Relaxed surfaces of Sn2Ga23P12As11 (P3m1)

Miller indices refer to the conventional cell with roughly a = 7.9 Å, c = 19.5 Å. A slab's termination, or an adsorbate's site, needn't be the most stable one. Unless it was free, the lattice is the bulk crystal's, which may come from another functional.

A (11-20) slab (33 As, 69 Ga, 36 P and 6 Sn atoms), relaxed in r2SCAN with the first 48 atoms held:
144
Lattice="13.7205 0 0 0 19.4159 0 0 0 24.2883" pbc="T T F"
Sn 6.86 0.013 11.101
Ga 13.661 0.03 11.101
P 13.707 2.363 11.101
P 6.86 2.528 11.101
Ga 2.287 3.095 11.101
Ga 9.188 3.221 11.101
Sn 2.287 5.623 11.101
As 9.134 5.67 11.101
Ga 4.608 6.524 11.101
Ga 11.434 6.479 11.101
P 4.606 8.899 11.101
P 11.434 8.859 11.101
Ga 0.004 9.594 11.101
Ga 6.86 9.684 11.101
As 6.86 12.133 11.101
As 13.715 12.075 11.101
Ga 2.287 12.893 11.101
Ga 9.153 12.924 11.101
P 2.287 15.277 11.101
P 9.152 15.305 11.101
Ga 4.571 16.018 11.101
Ga 11.434 16.04 11.101
As 4.451 18.499 11.101
As 11.434 18.485 11.101
Ga 10.32 0.03 13.029
Ga 12.557 3.221 13.046
As 1.205 18.499 12.975
Ga 3.46 0.03 13.133
P 3.437 2.363 13.093
P 10.297 2.363 13.07
Ga 5.696 3.221 13.116
As 5.724 5.67 13.07
As 12.584 5.67 13.093
Ga 1.126 6.524 13.111
Ga 7.986 6.524 13.051
P 1.127 8.899 13.11
P 7.987 8.899 13.053
Ga 3.428 9.594 13.077
Ga 10.288 9.594 13.085
As 3.433 12.075 13.086
As 10.293 12.075 13.077
Ga 5.714 12.924 13.086
Ga 12.574 12.924 13.076
P 5.715 15.305 13.085
P 12.575 15.305 13.077
Ga 1.145 16.018 13.079
Ga 8.005 16.018 13.083
As 8.065 18.499 13.188
Sn 0.196 19.314 6.643
As 2.223 5.713 6.788
As 11.256 18.613 6.847
Sn 9.482 5.47 6.875
As 6.728 12.159 6.903
As 13.623 12.313 6.874
As 4.397 18.593 6.873
P 13.655 2.513 7.035
P 6.72 2.372 7.079
P 4.509 8.944 7.099
P 11.441 9.193 7.061
P 9.046 15.374 7.084
P 2.191 15.458 7.112
Ga 11.495 6.974 7.446
Ga 6.474 0.131 7.562
Ga 8.847 3.06 7.61
Ga 1.969 3.432 7.62
Ga 4.283 6.685 7.587
Ga 8.825 13.128 7.586
Ga 2 13.219 7.603
Ga 11.109 16.346 7.624
Ga 6.567 9.867 7.684
Ga 13.518 10.059 7.669
Ga 4.258 16.329 7.668
Ga 1.177 6.496 8.896
Ga 12.639 3.054 9.04
Ga 8.128 6.458 8.976
Ga 5.754 12.929 9.043
As 8.105 18.5 9.011
Ga 10.46 19.332 9.011
Ga 3.373 19.378 9
P 3.442 2.334 9.139
Ga 5.681 3.172 9.075
As 5.815 5.633 9.114
As 12.578 5.595 9.111
P 1.171 8.879 9.127
Ga 3.455 9.61 9.116
Ga 10.318 9.641 9.133
As 3.465 12.074 9.121
As 10.338 12.091 9.134
Ga 12.63 12.967 9.053
Ga 8.021 16.033 9.108
Ga 1.154 16.146 9.148
As 1.074 18.589 9.119
P 10.356 2.284 9.212
P 8.058 8.848 9.169
P 5.745 15.306 9.16
P 12.604 15.332 9.158
P 6.87 2.349 15.042
P 0.026 2.498 15.023
P 4.604 8.839 15.013
P 11.478 8.871 15.043
As 6.891 12.064 15.043
P 2.325 15.285 15.023
P 9.174 15.276 15.03
Ga 9.166 3.059 15.098
Ga 2.34 3.167 15.078
As 2.316 5.62 15.068
Ga 4.607 6.463 15.141
Ga 6.873 9.604 15.066
Ga 0.01 9.653 15.091
As 0.031 12.103 15.064
Ga 2.333 12.905 15.138
Ga 9.191 12.893 15.135
Ga 4.593 16.039 15.078
Ga 11.451 16.013 15.064
As 4.6 18.491 15.071
As 11.335 18.482 15.054
Sn 9.143 5.612 15.179
Ga 11.525 6.495 15.189
Sn 0.039 19.387 15.15
Ga 6.86 19.406 15.19
Ga 3.128 9.854 16.52
Ga 9.948 9.852 16.548
Ga 0.854 16.263 16.548
Ga 7.693 16.311 16.53
Ga 3.183 0.204 16.639
Ga 5.416 3.434 16.567
Ga 12.249 3.446 16.598
Ga 5.412 13.118 16.606
Ga 12.255 13.14 16.618
Ga 9.968 0.193 16.697
Ga 0.888 6.664 16.67
Ga 7.571 6.751 16.8
P 3.342 2.458 17.115
P 1.065 8.946 17.099
P 5.631 15.381 17.104
P 12.483 15.411 17.114
P 10.223 2.414 17.166
P 7.831 9.055 17.156
As 3.305 12.159 17.286
As 10.152 12.172 17.296
As 7.853 18.612 17.313
As 5.422 5.737 17.358
As 12.514 5.73 17.361
As 1.108 18.563 17.404

A (01-14) slab (33 As, 69 Ga, 36 P and 6 Sn atoms), relaxed in r2SCAN with the first 48 atoms held:
144
Lattice="7.9215 0 0 0 33.6152 0 0 0 24.4017" pbc="T T F"
Ga 2.032 2.793 11.142
Ga 5.889 2.793 11.142
P 3.961 7.06 11.102
P 0 6.976 11.245
Ga 1.945 8.411 11.208
Ga 5.976 8.411 11.208
As 0 12.62 11.186
Sn 3.961 12.582 11.217
Ga 1.951 14.049 11.152
Ga 5.971 14.049 11.152
P 0 18.18 11.166
P 3.961 18.184 11.217
As 0 23.779 11.236
As 3.961 23.809 11.186
Ga 1.975 25.201 11.203
Ga 5.946 25.201 11.203
P 0 29.37 11.236
As 3.961 1.329 11.284
As 0 1.437 11.344
Ga 1.977 19.544 11.279
Ga 5.945 19.544 11.279
P 3.961 29.358 11.261
Ga 1.983 30.718 11.316
Ga 5.939 30.718 11.316
Ga 0 16.807 13.103
As 1.874 4.087 13.218
As 6.048 4.087 13.218
Sn 3.961 5.608 13.155
Ga 0 5.667 13.176
P 1.969 9.76 13.214
P 5.953 9.76 13.214
Ga 0 11.161 13.154
As 1.969 15.403 13.156
As 5.953 15.403 13.156
Ga 3.961 16.809 13.16
P 2.009 21.02 13.175
P 5.913 21.02 13.175
Ga 3.961 22.394 13.185
As 1.976 26.573 13.213
As 5.946 26.573 13.213
Ga 0 27.994 13.179
Ga 3.961 27.981 13.208
P 1.984 32.176 13.221
P 5.937 32.176 13.221
Ga 3.961 11.121 13.281
Ga 0 22.339 13.256
Ga 0 33.522 13.299
Ga 3.961 33.532 13.28
Sn 0 6.353 6.522
As 0 18.02 6.947
As 3.961 6.701 7.011
As 3.961 17.972 7.026
As 0 29.105 7.02
As 3.961 29.058 7.03
P 0 1.482 7.103
P 3.961 12.594 7.099
P 3.961 1.395 7.183
P 0 12.588 7.174
P 0 23.778 7.197
P 3.961 23.788 7.175
Ga 1.883 7.893 7.534
Ga 6.039 7.893 7.534
Ga 1.981 19.188 7.642
Ga 5.941 19.188 7.642
Ga 1.993 30.282 7.63
Ga 5.929 30.282 7.63
Ga 2.006 2.566 7.786
Ga 5.915 2.566 7.786
Ga 1.991 13.679 7.782
Ga 5.93 13.679 7.782
Ga 1.981 24.863 7.799
Ga 5.941 24.863 7.799
Ga 3.961 11.184 9.028
Sn 0 0.009 9.148
As 1.958 9.732 9.128
As 5.963 9.732 9.128
Ga 0 11.241 9.12
Ga 0 16.856 9.143
Ga 3.961 22.426 9.132
Ga 3.961 0.094 9.151
Ga 3.961 5.618 9.175
Ga 0 5.703 9.174
Ga 3.961 16.808 9.228
As 1.982 20.997 9.248
As 5.94 20.997 9.248
Ga 0 22.423 9.159
As 2.097 32.101 9.234
As 5.824 32.101 9.234
P 1.973 4.275 9.336
P 5.948 4.275 9.336
P 1.957 15.495 9.258
P 5.964 15.495 9.258
P 1.975 26.651 9.314
P 5.946 26.651 9.314
Ga 0 27.981 9.257
Ga 3.961 27.969 9.282
P 0 12.567 15.043
P 0 23.795 15.146
P 3.961 23.818 15.099
P 0 1.353 15.187
P 3.961 1.365 15.164
As 0 7.013 15.219
P 3.961 12.563 15.165
Ga 1.964 13.91 15.151
Ga 5.958 13.91 15.151
As 3.961 18.193 15.231
Ga 1.977 25.129 15.232
Ga 5.945 25.129 15.232
As 0 29.422 15.188
As 3.961 29.424 15.201
Ga 1.979 30.857 15.246
Ga 5.942 30.857 15.246
Ga 1.979 2.7 15.293
Ga 5.942 2.7 15.293
As 3.961 7.123 15.293
Ga 1.91 8.565 15.257
Ga 6.012 8.565 15.257
Sn 0 18.204 15.298
Ga 2.06 19.792 15.258
Ga 5.862 19.792 15.258
Ga 0 5.107 16.679
Ga 3.961 5.128 16.676
Ga 3.961 16.191 16.713
Ga 0 27.504 16.682
Ga 3.961 27.502 16.688
Ga 3.961 33.261 16.738
Ga 3.961 10.874 16.755
Ga 0 16.154 16.832
Ga 0 22.101 16.754
Ga 3.961 22.201 16.77
Ga 0 33.247 16.754
P 1.979 26.392 17.249
P 5.942 26.392 17.249
P 1.987 3.983 17.261
P 5.935 3.983 17.261
P 2.002 15.003 17.258
P 5.919 15.003 17.258
As 2.007 9.66 17.427
As 5.914 9.66 17.427
Sn 0 11.442 17.37
As 2.019 20.985 17.445
As 5.903 20.985 17.445
As 1.986 32.067 17.415
As 5.936 32.067 17.415

A (01-13) slab (33 As, 69 Ga, 36 P and 6 Sn atoms), relaxed in r2SCAN with the first 50 atoms held:
144
Lattice="7.9215 0 0 -3.9608 28.2939 0 0 0 27.9675" pbc="T T F"
Ga 3.961 16.561 11.412
P 3.961 6.725 11.848
P 0 6.621 11.977
As -1.985 20.759 11.963
As 1.985 20.759 11.963
Ga 1.945 8.047 12.142
Ga 5.976 8.047 12.142
Ga 3.961 22.171 12.128
Ga 0 22.154 12.154
As 0 12.217 12.709
Sn 3.961 12.176 12.734
P -1.976 26.306 12.755
P 1.976 26.306 12.755
Ga 1.951 13.638 12.876
Ga 5.971 13.638 12.876
Ga 0 27.641 13.003
Ga 3.961 27.628 13.021
As 1.874 3.484 13.526
As 6.048 3.484 13.526
P 0 17.726 13.468
P 3.961 17.723 13.519
Sn 3.961 4.999 13.677
Ga 0 5.055 13.705
Ga -1.977 19.061 13.77
Ga 1.977 19.061 13.77
P 1.969 9.102 14.317
P 5.953 9.102 14.317
As 0 23.26 14.322
As 3.961 23.296 14.276
Ga 0 10.498 14.454
Ga -1.975 24.673 14.487
Ga 1.975 24.673 14.487
Ga 3.961 10.441 14.573
As -1.969 14.698 15.049
As 1.969 14.698 15.049
P 0 0.486 15.128
P 3.961 0.502 15.104
Ga 0 16.095 15.194
Ga 3.961 16.09 15.25
Ga 1.978 1.826 15.372
Ga 5.943 1.826 15.372
As 0 6.014 15.933
P -2.009 20.257 15.855
P 2.009 20.257 15.855
As 3.961 6.114 16.007
Ga 1.928 7.484 15.997
Ga 5.993 7.484 15.997
Ga 0 21.551 16.12
Ga 3.961 21.616 16.057
P 0 11.715 16.555
As -1.986 15.539 7.033
As 1.986 15.539 7.033
P 3.961 1.573 7.242
P 0 1.68 7.174
Sn 0 6.679 7.241
As 3.961 6.926 7.793
Ga 0 16.631 7.795
Ga 3.961 16.625 7.827
Ga 2.009 2.594 7.995
Ga 5.913 2.594 7.995
P -1.984 21.358 7.988
P 1.984 21.358 7.988
Ga 1.889 8.034 8.49
Ga 6.032 8.034 8.49
As -1.863 26.577 8.529
As 1.863 26.577 8.529
P 0 12.709 8.705
Ga 0 22.338 8.764
Ga 3.961 22.355 8.751
Sn 3.961 28.05 8.846
P 3.961 12.813 8.9
Ga 0 28.125 8.901
Ga -1.922 14.04 9.047
Ga 1.922 14.04 9.047
As 0 18.308 9.561
As 3.961 18.276 9.617
Ga 3.961 5.471 9.742
Ga 0 5.564 9.743
Ga -1.987 19.715 9.695
Ga 1.987 19.715 9.695
P 1.969 4.143 9.751
P 5.953 4.143 9.751
As 1.936 9.66 10.315
As 5.985 9.66 10.315
Ga 3.961 11.038 10.333
Ga 0 11.204 10.429
P 0 23.881 10.522
P 3.961 23.906 10.496
Ga -1.97 25.249 10.574
Ga 1.97 25.249 10.574
As 0 1.003 11.224
As 3.961 0.952 11.166
P -1.954 15.274 11.179
P 1.954 15.274 11.179
Ga 2.01 2.391 11.325
Ga 5.912 2.391 11.325
Ga 0 16.617 11.35
P 3.961 11.544 16.726
Ga 2.033 12.965 16.75
Ga 5.888 12.965 16.75
As -1.973 25.76 16.694
As 1.973 25.76 16.694
Ga 0 27.185 16.812
Ga 3.961 27.164 16.828
P 1.982 2.992 17.444
P 5.94 2.992 17.444
As 3.961 17.316 17.451
Sn 0 17.364 17.468
Ga 0 4.311 17.715
Ga 3.961 4.308 17.727
Ga -2.046 18.823 17.773
Ga 2.046 18.823 17.773
P 0 22.731 18.202
P 3.961 22.765 18.157
As 2.069 8.508 18.266
As 5.853 8.508 18.266
Sn 0 10.078 18.519
Ga -1.976 24.042 18.466
Ga 1.976 24.042 18.466
Ga 3.961 10.071 18.588
Ga 3.961 15.301 18.712
Ga 0 15.293 18.883
P 1.999 14.021 18.97
P 5.922 14.021 18.97
Ga 1.984 1.358 19.124
Ga 5.938 1.358 19.124
As 0 28.278 19.109
As 3.961 28.284 19.113
Ga 1.977 6.39 19.474
Ga 5.945 6.39 19.474
Ga 0 20.857 19.585
Ga 3.961 20.966 19.615
P 0 5.223 19.915
P 3.961 5.223 19.919
As -2.025 19.662 20.117
As 2.025 19.662 20.117
Ga 2.049 12.147 20.33
Ga 5.873 12.147 20.33
Ga 0 26.137 20.271
Ga 3.961 26.14 20.269
P -1.981 24.972 20.669
P 1.981 24.972 20.669
As 3.961 10.857 20.954
As 0 11.032 20.978

A (11-22) slab (33 As, 69 Ga, 36 P and 6 Sn atoms), relaxed in r2SCAN with the first 54 atoms held:
144
Lattice="13.7205 0 0 0 20.9697 0 0 0 25.1099" pbc="T T F"
Ga 2.287 7.449 10.622
Ga 9.153 7.478 10.633
Ga 9.147 17.85 10.588
Ga 2.328 17.967 10.635
As 8.065 13.428 10.807
P 7.987 3.013 10.92
P 1.127 2.992 10.973
As 1.205 13.348 11.004
Ga 3.428 3.648 11.206
Ga 10.288 3.645 11.213
Ga 3.46 14.284 11.216
Ga 10.32 14.245 11.312
P 2.287 9.656 11.522
P 9.152 9.682 11.533
Sn 9.147 20.191 11.543
As 2.273 20.235 11.561
Ga 4.571 10.343 11.802
Ga 11.434 10.363 11.811
Ga 4.573 0.014 11.866
Ga 11.468 0.056 11.883
As 10.293 5.945 12.142
P 3.437 16.429 12.134
As 3.433 5.942 12.151
P 10.297 16.42 12.155
Ga 5.696 17.233 12.436
Ga 5.714 6.728 12.472
Ga 12.574 6.731 12.462
Ga 12.557 17.206 12.502
As 4.451 12.64 12.739
As 11.434 12.626 12.734
P 4.573 2.218 12.765
P 11.467 2.255 12.78
Ga 6.865 2.898 13.043
Ga 0 2.982 13.077
Sn 6.86 13.501 13.091
Ga 13.661 13.517 13.097
P 5.715 8.933 13.37
P 12.575 8.936 13.363
As 5.724 19.482 13.405
As 12.584 19.491 13.384
Ga 1.145 9.595 13.634
Ga 8.005 9.594 13.638
Ga 1.126 20.289 13.689
Ga 7.986 20.266 13.744
As 0 5.25 14.002
As 6.855 5.195 13.98
P 13.707 15.676 13.978
P 6.86 15.829 14.041
Ga 2.293 5.981 14.301
Ga 9.147 5.953 14.289
Ga 2.287 16.354 14.255
Ga 9.188 16.471 14.303
As 1.205 11.932 14.475
P 1.127 1.517 14.587
Sn 1.7 1.462 7.115
As 1.533 14.05 7.153
As 8.263 14.104 7.241
P 1.273 4.091 7.281
P 8.231 3.874 7.372
As 8.781 1.564 7.558
P 2.099 11.791 7.762
P 8.925 11.8 7.764
Ga 9.999 15.61 8.02
Ga 3.141 5.089 8.15
Ga 3.222 15.6 8.098
Ga 10.016 5.086 8.186
Ga 4.023 1.47 8.328
As 3.173 7.529 8.261
As 10.025 7.52 8.261
P 10.093 17.883 8.337
P 3.263 17.905 8.404
Ga 10.96 1.54 8.584
Ga 11.039 11.846 8.652
Ga 4.211 11.883 8.659
P 4.67 3.647 9.149
Ga 5.301 8.075 9.141
Ga 12.175 8.056 9.123
As 4.793 14.15 9.125
As 11.527 14.152 9.125
P 11.586 3.705 9.181
Ga 5.355 18.578 9.217
Ga 12.118 18.619 9.211
Ga 0.164 4.342 9.321
Ga 6.939 4.348 9.334
Sn 0.226 14.964 9.296
Ga 7.059 14.969 9.268
As 5.621 0.007 9.579
As 12.589 0.003 9.617
P 12.551 10.355 9.637
P 5.699 10.368 9.652
Ga 1.341 0.882 9.805
Ga 8.013 0.88 9.865
Ga 1.172 11.136 9.938
Ga 8.036 11.134 9.932
As 0.007 6.642 10.268
As 6.87 6.659 10.258
P 6.885 17.111 10.264
P 0.019 17.28 10.342
P 8.02 1.501 14.613
As 8.104 11.831 14.683
Ga 3.462 2.087 14.909
Ga 10.326 2.1 14.897
Ga 3.495 12.508 14.99
Ga 10.462 12.587 15.008
P 2.355 8.23 15.125
P 9.223 8.211 15.1
Sn 2.475 18.736 15.322
As 9.176 18.758 15.264
Ga 4.654 8.938 15.543
Ga 11.509 8.988 15.556
P 3.553 14.831 15.62
Ga 11.492 19.565 15.607
P 10.336 14.859 15.683
As 3.435 4.402 15.789
As 10.294 4.403 15.793
Ga 4.874 19.607 15.754
Ga 12.526 15.718 16.112
Ga 5.662 5.308 16.241
Ga 12.507 5.331 16.239
Ga 5.704 15.781 16.291
Ga 6.572 1.943 16.407
Ga 13.367 1.863 16.378
P 11.348 0.744 16.541
Ga 6.495 12.269 16.461
P 4.569 0.814 16.558
As 4.436 11.098 16.712
As 11.293 11.134 16.708
Ga 0.987 7.375 16.845
Ga 7.864 7.376 16.818
Ga 0.52 18.343 16.89
Ga 1.783 14.637 16.984
P 5.606 7.504 17.126
P 12.45 7.52 17.133
Sn 0.208 11.608 17.052
Ga 7.984 17.726 17.095
Ga 8.661 15.352 17.223
Ga 1.665 5.015 17.307
Ga 8.549 5.044 17.327
As 12.057 17.847 17.363
As 5.65 17.983 17.423
P 6.752 14.174 17.717
P 13.517 14.256 17.757
As 13.48 3.713 17.905
As 6.656 3.757 17.962
